Relaxed surfaces of SnPd2In3 (Pn-3m)

Miller indices refer to the conventional cell with roughly a = 6.4 Å. A slab's termination, or an adsorbate's site, needn't be the most stable one. Unless it was free, the lattice is the bulk crystal's, which may come from another functional.

A (111) slab (18 In, 12 Pd and 6 Sn atoms), relaxed in r2SCAN:
36
Lattice="9.0552 0 0 4.5276 7.8421 0 0 0 23.582" pbc="T T F"
Sn 4.528 2.614 7.16
In 9.055 2.586 7.243
In 6.767 6.549 7.243
In 11.343 6.549 7.243
Pd 4.528 0.009 8.092
Pd 2.272 3.916 8.092
Pd 6.784 3.916 8.092
Pd 0 0 8.19
In 2.306 1.332 8.999
In 6.749 1.332 8.999
In 4.528 5.179 8.999
Sn 9.055 5.228 8.954
Sn 0 0 10.894
In 6.802 3.927 10.852
In 11.309 3.927 10.852
In 9.055 7.83 10.852
Pd 2.264 1.307 11.791
Pd 6.791 1.307 11.791
Pd 4.528 5.228 11.791
Pd 9.055 5.228 11.791
Sn 4.528 2.614 12.687
In 9.055 2.626 12.73
In 6.802 6.529 12.73
In 11.309 6.529 12.73
In 2.221 1.282 14.583
In 6.834 1.282 14.583
Sn 9.055 5.228 14.628
In 4.528 5.277 14.583
Pd 4.528 2.614 15.392
Pd 9.055 2.605 15.49
Pd 6.784 6.54 15.49
Pd 11.327 6.54 15.49
In 4.528 0.028 16.339
In 2.288 3.907 16.339
In 6.767 3.907 16.339
Sn 0 0 16.422

A (110) slab (18 In, 12 Pd and 6 Sn atoms), relaxed in r2SCAN with the first 12 atoms held:
36
Lattice="6.403 0 0 0 9.0552 0 0 0 25.6591" pbc="T T F"
Sn 0 0 11.698
In 3.202 0 11.698
Pd 4.802 2.264 11.698
In 0 4.528 11.698
Sn 3.202 4.528 11.698
Pd 4.802 6.791 11.698
Pd 1.601 0 13.961
In 0 2.264 13.961
In 3.202 2.264 13.961
Pd 1.601 4.528 13.961
In 0 6.791 13.961
In 3.202 6.791 13.961
Sn 3.206 0 7.095
Sn 6.399 4.528 7.095
In 6.398 0 7.206
Pd 4.802 2.264 7.227
In 3.206 4.528 7.206
Pd 4.802 6.791 7.227
In 3.203 2.219 9.416
In 6.401 2.308 9.416
In 6.401 6.747 9.416
In 3.203 6.836 9.416
Pd 1.589 0 9.469
Pd 1.612 4.528 9.469
Sn 3.216 0 16.243
In 6.402 0 16.223
Pd 4.802 2.264 16.213
In 3.203 4.528 16.223
Sn 6.389 4.528 16.243
Pd 4.802 6.791 16.213
Pd 1.62 0 18.404
Pd 1.581 4.528 18.404
In 6.397 2.243 18.544
In 3.207 2.285 18.544
In 3.207 6.77 18.544
In 6.397 6.812 18.544

A (221) slab (30 In, 20 Pd and 10 Sn atoms), relaxed in r2SCAN with the first 20 atoms held:
60
Lattice="9.0552 0 0 4.5276 13.5829 0 0 0 25.0117" pbc="T T F"
Pd 4.528 5.282 10.905
Pd 9.055 5.282 10.905
In 0 0 11.439
Sn 4.528 0 11.439
In 2.264 6.791 11.439
In 6.791 6.791 11.439
Pd 2.264 1.509 11.972
Pd 6.791 1.509 11.972
In 4.528 3.018 12.506
Sn 9.055 3.018 12.506
In 6.791 9.81 12.506
In 11.319 9.81 12.506
Pd 4.528 11.319 13.039
Pd 9.055 11.319 13.039
Sn 4.528 6.037 13.573
In 9.055 6.037 13.573
In 6.791 12.828 13.573
In 11.319 12.828 13.573
Pd 6.791 7.546 14.107
Pd 11.319 7.546 14.107
Sn 9.055 1.581 7.203
In 4.528 1.597 7.354
Pd 2.253 3.087 7.789
Pd 6.803 3.087 7.789
Sn 4.528 4.641 8.146
In 9.055 4.611 8.196
In 6.818 11.353 8.373
In 11.293 11.353 8.373
Pd 4.528 12.836 8.776
Pd 9.055 12.87 8.84
In 4.528 7.513 9.207
Sn 9.055 7.541 9.21
In 2.204 0.792 9.284
In 6.851 0.792 9.284
Pd 6.786 9.002 9.842
Pd 11.325 9.002 9.842
Sn 4.528 10.522 10.322
In 2.292 3.804 10.366
In 6.763 3.804 10.366
In 9.055 10.5 10.36
In 4.528 9.032 14.609
Sn 9.055 9.024 14.625
In 2.309 2.29 14.669
In 6.746 2.29 14.669
Pd 9.055 3.778 15.12
Pd 4.528 3.812 15.178
Sn 4.528 12.087 15.724
In 9.055 12.106 15.709
In 2.241 5.272 15.803
In 6.814 5.272 15.803
Pd 6.799 13.58 16.218
Pd 11.311 13.58 16.218
In 9.055 1.503 16.632
Sn 4.528 1.512 16.753
In 6.776 8.164 16.856
In 11.334 8.164 16.856
Pd 9.055 9.748 17.17
Pd 4.528 9.778 17.179
In 6.81 11.216 17.684
In 11.301 11.216 17.684

A (211) slab (24 In, 16 Pd and 8 Sn atoms), relaxed in r2SCAN:
48
Lattice="9.0552 0 0 0 11.0904 0 0 0 24.7961" pbc="T T F"
In 6.812 1.915 7.36
In 2.251 1.967 7.363
Pd 2.314 10.422 7.373
Sn 4.65 0.005 8.384
In 8.979 11.083 8.386
Pd 4.549 2.853 8.516
Sn 4.523 5.631 8.541
Pd 9.036 2.828 8.583
In 9.052 5.578 8.612
In 6.798 9.249 9.547
In 2.261 9.196 9.708
In 2.302 3.778 9.836
In 6.746 3.801 9.868
Pd 2.264 6.498 9.872
Pd 6.785 6.539 9.865
In 4.519 1.805 11.037
Pd 4.543 10.132 11.019
Pd 9.025 10.184 11.031
Sn 9.032 1.848 11.097
In 4.532 7.39 11.133
Sn 9.045 7.437 11.138
In 2.276 11.054 12.316
In 6.761 11.076 12.329
Pd 2.247 2.755 12.383
Pd 6.774 2.79 12.414
In 2.233 5.56 12.467
In 6.804 5.582 12.48
Sn 4.505 3.697 13.699
In 0.004 9.245 13.663
Sn 4.517 9.199 13.658
In 9.046 3.74 13.759
Pd 0.015 6.504 13.777
Pd 4.498 6.452 13.765
In 2.219 1.745 14.928
Pd 2.258 10.096 14.931
Pd 6.792 10.138 14.924
In 6.829 1.768 14.96
In 6.788 7.44 15.088
In 2.27 7.387 15.249
Pd 4.509 2.717 16.213
In 4.524 11.057 16.184
Pd 0.021 2.692 16.28
Sn 9.051 11.004 16.255
Sn 0.122 5.54 16.412
In 4.451 5.553 16.41
In 2.284 3.63 17.437
In 6.779 3.579 17.433
Pd 6.842 6.213 17.423
